Relaxed surfaces of Ti2SnC (P63/mmc)

Miller indices refer to the conventional cell with roughly a = 3.2 Å, c = 13.7 Å. A slab's termination, or an adsorbate's site, needn't be the most stable one. Unless it was free, the lattice is the bulk crystal's, which may come from another functional.

A (10-10) slab (8 C, 8 Sn and 16 Ti atoms), relaxed in RPBE:
32
Lattice="3.1966 0 0 0 13.9199 0 0 0 26.6962" pbc="T T F"
Sn 1.598 3.48 7.253
Ti 0 1.223 8.491
Ti 0 5.737 8.491
C 1.598 0.063 9.202
C 1.598 6.897 9.202
Ti 0 7.987 10.15
Ti 0 12.893 10.15
Sn 0 3.48 10.19
Sn 1.598 10.44 10.649
Ti 1.598 1.159 11.126
Ti 1.598 5.801 11.126
C 0 0.023 11.991
C 0 6.937 11.991
Ti 1.598 8.07 12.86
Ti 1.598 12.81 12.86
Sn 1.598 3.48 13.065
Sn 0 10.44 13.631
Ti 0 1.11 13.836
Ti 0 5.85 13.836
C 1.598 6.983 14.705
C 1.598 13.897 14.705
Ti 0 8.119 15.57
Ti 0 12.761 15.57
Sn 0 3.48 16.048
Ti 1.598 1.027 16.546
Ti 1.598 5.933 16.546
Sn 1.598 10.44 16.506
C 0 7.023 17.495
C 0 13.857 17.495
Ti 1.598 8.183 18.205
Ti 1.598 12.697 18.205
Sn 0 10.44 19.443

A (10-10) slab with H added as an adsorbate (16 C, 1 H, 16 Sn and 32 Ti atoms), relaxed in RPBE with the first 32 atoms held:
65
Lattice="6.3932 0 0 0 13.9199 0 0 0 26.6962" pbc="T T F"
Sn 1.598 3.48 6.003
Sn 4.795 3.48 6.003
Ti 0 1.223 7.241
Ti 3.197 1.223 7.241
Ti 0 5.737 7.241
Ti 3.197 5.737 7.241
C 1.598 0.063 7.952
C 4.795 0.063 7.952
C 1.598 6.897 7.952
C 4.795 6.897 7.952
Sn 0 3.48 8.94
Sn 3.197 3.48 8.94
Ti 0 7.987 8.9
Ti 3.197 7.987 8.9
Ti 0 12.893 8.9
Ti 3.197 12.893 8.9
Sn 1.598 10.44 9.399
Sn 4.795 10.44 9.399
Ti 1.598 1.159 9.876
Ti 4.795 1.159 9.876
Ti 1.598 5.801 9.876
Ti 4.795 5.801 9.876
C 0 0.023 10.741
C 3.197 0.023 10.741
C 0 6.937 10.741
C 3.197 6.937 10.741
Ti 1.598 8.07 11.61
Ti 4.795 8.07 11.61
Ti 1.598 12.81 11.61
Ti 4.795 12.81 11.61
Sn 1.598 3.48 11.815
Sn 4.795 3.48 11.815
Sn 0 10.439 12.392
Sn 3.197 10.445 12.402
Ti 0 1.109 12.587
Ti 3.197 1.104 12.586
Ti 0 5.854 12.588
Ti 3.197 5.852 12.585
C 1.599 6.991 13.454
C 4.795 6.991 13.454
C 1.601 13.89 13.46
C 4.792 13.89 13.46
Ti 0 8.126 14.326
Ti 3.197 8.125 14.327
Ti 0 12.757 14.309
Ti 3.197 12.766 14.361
Sn 0 3.475 14.783
Sn 3.197 3.491 14.768
Ti 1.616 1.04 15.286
Ti 4.777 1.04 15.286
Ti 1.594 5.918 15.279
Ti 4.799 5.918 15.279
Sn 1.591 10.463 15.333
Sn 4.802 10.463 15.333
C 0 0.002 16.139
C 0 7.006 16.239
C 3.197 6.993 16.231
C 3.197 13.859 16.27
Ti 1.614 8.145 16.956
Ti 4.779 8.145 16.956
Ti 1.486 12.773 17.068
Ti 4.907 12.773 17.068
Sn 0 10.304 18.223
Sn 3.197 10.46 18.229
H 0 13.003 18.283

A (10-10) slab with H added as an adsorbate (16 C, 1 H, 16 Sn and 32 Ti atoms), relaxed in RPBE with the first 32 atoms held:
65
Lattice="6.3932 0 0 0 13.9199 0 0 0 26.6962" pbc="T T F"
Sn 1.598 3.48 6.003
Sn 4.795 3.48 6.003
Ti 0 1.223 7.241
Ti 3.197 1.223 7.241
Ti 0 5.737 7.241
Ti 3.197 5.737 7.241
C 1.598 0.063 7.952
C 4.795 0.063 7.952
C 1.598 6.897 7.952
C 4.795 6.897 7.952
Sn 0 3.48 8.94
Sn 3.197 3.48 8.94
Ti 0 7.987 8.9
Ti 3.197 7.987 8.9
Ti 0 12.893 8.9
Ti 3.197 12.893 8.9
Sn 1.598 10.44 9.399
Sn 4.795 10.44 9.399
Ti 1.598 1.159 9.876
Ti 4.795 1.159 9.876
Ti 1.598 5.801 9.876
Ti 4.795 5.801 9.876
C 0 0.023 10.741
C 3.197 0.023 10.741
C 0 6.937 10.741
C 3.197 6.937 10.741
Ti 1.598 8.07 11.61
Ti 4.795 8.07 11.61
Ti 1.598 12.81 11.61
Ti 4.795 12.81 11.61
Sn 1.598 3.48 11.815
Sn 4.795 3.48 11.815
Sn 0 10.432 12.387
Sn 3.197 10.442 12.374
Ti 0 1.111 12.582
Ti 3.197 1.114 12.585
Ti 0 5.848 12.587
Ti 3.197 5.849 12.583
C 1.601 6.984 13.455
C 4.793 6.984 13.455
C 1.599 13.901 13.454
C 4.795 13.901 13.454
Ti 3.197 8.131 14.315
Ti 0 12.766 14.319
Ti 3.197 12.765 14.319
Ti 0 8.089 14.351
Sn 0 3.48 14.773
Sn 3.197 3.482 14.81
Ti 1.598 1.034 15.295
Ti 4.795 1.034 15.295
Ti 1.644 5.931 15.289
Ti 4.749 5.931 15.289
Sn 1.596 10.445 15.252
Sn 4.797 10.445 15.252
C 3.197 7.04 16.243
C 0 13.863 16.241
C 3.197 13.864 16.242
C 0 7.01 16.332
H 0 5.881 16.632
Ti 1.632 8.216 16.967
Ti 4.761 8.216 16.967
Ti 1.597 12.701 16.952
Ti 4.796 12.701 16.952
Sn 0 10.454 18.189
Sn 3.197 10.468 18.194

A (10-10) slab with H added as an adsorbate (16 C, 1 H, 16 Sn and 32 Ti atoms), relaxed in RPBE with the first 32 atoms held:
65
Lattice="6.3932 0 0 0 13.9199 0 0 0 26.6962" pbc="T T F"
Sn 1.598 3.48 6.003
Sn 4.795 3.48 6.003
Ti 0 1.223 7.241
Ti 3.197 1.223 7.241
Ti 0 5.737 7.241
Ti 3.197 5.737 7.241
C 1.598 0.063 7.952
C 4.795 0.063 7.952
C 1.598 6.897 7.952
C 4.795 6.897 7.952
Sn 0 3.48 8.94
Sn 3.197 3.48 8.94
Ti 0 7.987 8.9
Ti 3.197 7.987 8.9
Ti 0 12.893 8.9
Ti 3.197 12.893 8.9
Sn 1.598 10.44 9.399
Sn 4.795 10.44 9.399
Ti 1.598 1.159 9.876
Ti 4.795 1.159 9.876
Ti 1.598 5.801 9.876
Ti 4.795 5.801 9.876
C 0 0.023 10.741
C 3.197 0.023 10.741
C 0 6.937 10.741
C 3.197 6.937 10.741
Ti 1.598 8.07 11.61
Ti 4.795 8.07 11.61
Ti 1.598 12.81 11.61
Ti 4.795 12.81 11.61
Sn 1.598 3.48 11.815
Sn 4.795 3.48 11.815
Sn 0 10.446 12.385
Sn 3.197 10.439 12.372
Ti 0 1.109 12.59
Ti 3.197 1.109 12.587
Ti 0 5.849 12.586
Ti 3.197 5.847 12.586
C 1.598 6.981 13.454
C 4.795 6.981 13.454
C 1.596 13.896 13.457
C 4.797 13.896 13.457
Ti 0 8.116 14.319
Ti 3.197 8.116 14.319
Ti 0 12.766 14.343
Ti 3.197 12.752 14.315
Sn 0 3.479 14.792
Sn 3.197 3.487 14.793
Sn 1.597 10.431 15.248
Sn 4.796 10.431 15.248
Ti 1.625 1.039 15.293
Ti 4.768 1.039 15.293
Ti 1.597 5.928 15.295
Ti 4.796 5.928 15.295
C 0 7.021 16.243
C 3.197 7.019 16.243
C 3.197 13.851 16.232
C 0 0.008 16.269
Ti 1.599 8.181 16.956
Ti 4.794 8.181 16.956
Ti 1.647 12.662 16.951
Ti 4.746 12.662 16.951
H 0 13.819 17.433
Sn 0 10.429 18.176
Sn 3.197 10.426 18.192

A (10-10) slab with OH added as an adsorbate (16 C, 1 H, 1 O, 16 Sn and 32 Ti atoms), relaxed in RPBE with the first 32 atoms held:
66
Lattice="6.3932 0 0 0 13.9199 0 0 0 26.6962" pbc="T T F"
Sn 1.598 3.48 6.003
Sn 4.795 3.48 6.003
Ti 0 1.223 7.241
Ti 3.197 1.223 7.241
Ti 0 5.737 7.241
Ti 3.197 5.737 7.241
C 1.598 0.063 7.952
C 4.795 0.063 7.952
C 1.598 6.897 7.952
C 4.795 6.897 7.952
Sn 0 3.48 8.94
Sn 3.197 3.48 8.94
Ti 0 7.987 8.9
Ti 3.197 7.987 8.9
Ti 0 12.893 8.9
Ti 3.197 12.893 8.9
Sn 1.598 10.44 9.399
Sn 4.795 10.44 9.399
Ti 1.598 1.159 9.876
Ti 4.795 1.159 9.876
Ti 1.598 5.801 9.876
Ti 4.795 5.801 9.876
C 0 0.023 10.741
C 3.197 0.023 10.741
C 0 6.937 10.741
C 3.197 6.937 10.741
Ti 1.598 8.07 11.61
Ti 4.795 8.07 11.61
Ti 1.598 12.81 11.61
Ti 4.795 12.81 11.61
Sn 1.598 3.48 11.815
Sn 4.795 3.48 11.815
Sn 0.007 10.441 12.396
Sn 3.19 10.441 12.393
Ti 0 1.107 12.587
Ti 3.196 1.107 12.587
Ti 0 5.853 12.588
Ti 3.196 5.853 12.588
C 1.598 6.995 13.462
C 4.795 6.99 13.46
C 1.598 13.893 13.456
C 4.795 13.889 13.456
Ti 0.004 8.12 14.33
Ti 3.193 8.121 14.328
Ti 0.002 12.754 14.323
Ti 3.193 12.754 14.322
Sn 0.001 3.476 14.789
Sn 3.194 3.475 14.789
Ti 1.597 1.032 15.289
Ti 4.794 1.032 15.288
Ti 1.599 5.925 15.28
Ti 4.793 5.917 15.284
Sn 4.794 10.43 15.27
Sn 1.598 10.381 15.365
C 3.21 7.016 16.216
C 6.379 7.01 16.224
C 3.197 13.863 16.238
C 6.391 13.863 16.239
Ti 4.793 12.701 16.946
Ti 4.79 8.158 16.961
Ti 1.598 12.715 16.962
Ti 1.586 7.918 17.317
Sn 0.001 10.457 18.189
Sn 3.191 10.455 18.193
O 1.574 7.057 18.943
H 1.236 6.202 19.24

A (10-10) slab with OH added as an adsorbate (16 C, 1 H, 1 O, 16 Sn and 32 Ti atoms), relaxed in RPBE with the first 32 atoms held:
66
Lattice="6.3932 0 0 0 13.9199 0 0 0 26.6962" pbc="T T F"
Sn 1.598 3.48 6.003
Sn 4.795 3.48 6.003
Ti 0 1.223 7.241
Ti 3.197 1.223 7.241
Ti 0 5.737 7.241
Ti 3.197 5.737 7.241
C 1.598 0.063 7.952
C 4.795 0.063 7.952
C 1.598 6.897 7.952
C 4.795 6.897 7.952
Sn 0 3.48 8.94
Sn 3.197 3.48 8.94
Ti 0 7.987 8.9
Ti 3.197 7.987 8.9
Ti 0 12.893 8.9
Ti 3.197 12.893 8.9
Sn 1.598 10.44 9.399
Sn 4.795 10.44 9.399
Ti 1.598 1.159 9.876
Ti 4.795 1.159 9.876
Ti 1.598 5.801 9.876
Ti 4.795 5.801 9.876
C 0 0.023 10.741
C 3.197 0.023 10.741
C 0 6.937 10.741
C 3.197 6.937 10.741
Ti 1.598 8.07 11.61
Ti 4.795 8.07 11.61
Ti 1.598 12.81 11.61
Ti 4.795 12.81 11.61
Sn 1.598 3.48 11.815
Sn 4.795 3.48 11.815
Sn 0 10.441 12.399
Sn 3.197 10.432 12.423
Ti 0 1.103 12.588
Ti 3.197 1.104 12.586
Ti 0 5.853 12.582
Ti 3.197 5.859 12.584
C 1.602 6.997 13.462
C 4.791 6.997 13.462
C 1.598 13.883 13.454
C 4.795 13.883 13.454
Ti 0 8.129 14.31
Ti 0 12.746 14.33
Ti 3.197 12.749 14.332
Ti 3.197 8.112 14.377
Sn 0 3.484 14.772
Sn 3.197 3.467 14.764
Ti 1.595 1.047 15.27
Ti 4.799 1.047 15.27
Ti 1.624 5.91 15.272
Ti 4.77 5.91 15.272
Sn 1.594 10.395 15.382
Sn 4.799 10.395 15.382
C 0 6.956 16.085
C 0 13.883 16.23
C 3.197 13.897 16.226
C 3.197 7.002 16.288
Ti 1.61 12.751 16.952
Ti 4.783 12.751 16.952
Ti 1.449 8.018 17.152
Ti 4.944 8.018 17.152
Sn 3.197 10.415 18.255
Sn 0 10.651 18.262
O 0 7.435 18.593
H 0 7.966 19.409

A (10-10) slab (16 C, 16 Sn and 32 Ti atoms), relaxed in RPBE with the first 32 atoms held:
64
Lattice="6.3932 0 0 0 13.9199 0 0 0 26.6962" pbc="T T F"
Sn 1.598 3.48 6.003
Sn 4.795 3.48 6.003
Ti 0 1.223 7.241
Ti 3.197 1.223 7.241
Ti 0 5.737 7.241
Ti 3.197 5.737 7.241
C 1.598 0.063 7.952
C 4.795 0.063 7.952
C 1.598 6.897 7.952
C 4.795 6.897 7.952
Sn 0 3.48 8.94
Sn 3.197 3.48 8.94
Ti 0 7.987 8.9
Ti 3.197 7.987 8.9
Ti 0 12.893 8.9
Ti 3.197 12.893 8.9
Sn 1.598 10.44 9.399
Sn 4.795 10.44 9.399
Ti 1.598 1.159 9.876
Ti 4.795 1.159 9.876
Ti 1.598 5.801 9.876
Ti 4.795 5.801 9.876
C 0 0.023 10.741
C 3.197 0.023 10.741
C 0 6.937 10.741
C 3.197 6.937 10.741
Ti 1.598 8.07 11.61
Ti 4.795 8.07 11.61
Ti 1.598 12.81 11.61
Ti 4.795 12.81 11.61
Sn 1.598 3.48 11.815
Sn 4.795 3.48 11.815
Sn 0 10.44 12.383
Sn 3.197 10.44 12.383
Ti 0 1.11 12.589
Ti 3.197 1.11 12.589
Ti 0 5.85 12.587
Ti 3.196 5.85 12.587
C 1.598 6.983 13.454
C 4.795 6.983 13.454
C 1.598 13.897 13.456
C 4.795 13.897 13.456
Ti 0 8.118 14.321
Ti 3.196 8.118 14.321
Ti 0 12.761 14.322
Ti 3.197 12.761 14.322
Sn 0 3.479 14.793
Sn 3.196 3.479 14.793
Ti 1.598 1.028 15.299
Ti 4.795 1.029 15.298
Ti 1.598 5.929 15.294
Ti 4.795 5.929 15.293
Sn 1.598 10.439 15.261
Sn 4.795 10.439 15.262
C 0 7.02 16.243
C 3.196 7.02 16.243
C 0 13.858 16.247
C 3.196 13.858 16.247
Ti 1.598 8.183 16.954
Ti 4.795 8.182 16.954
Ti 1.598 12.693 16.955
Ti 4.795 12.695 16.956
Sn 3.198 10.438 18.192
Sn 6.392 10.438 18.192
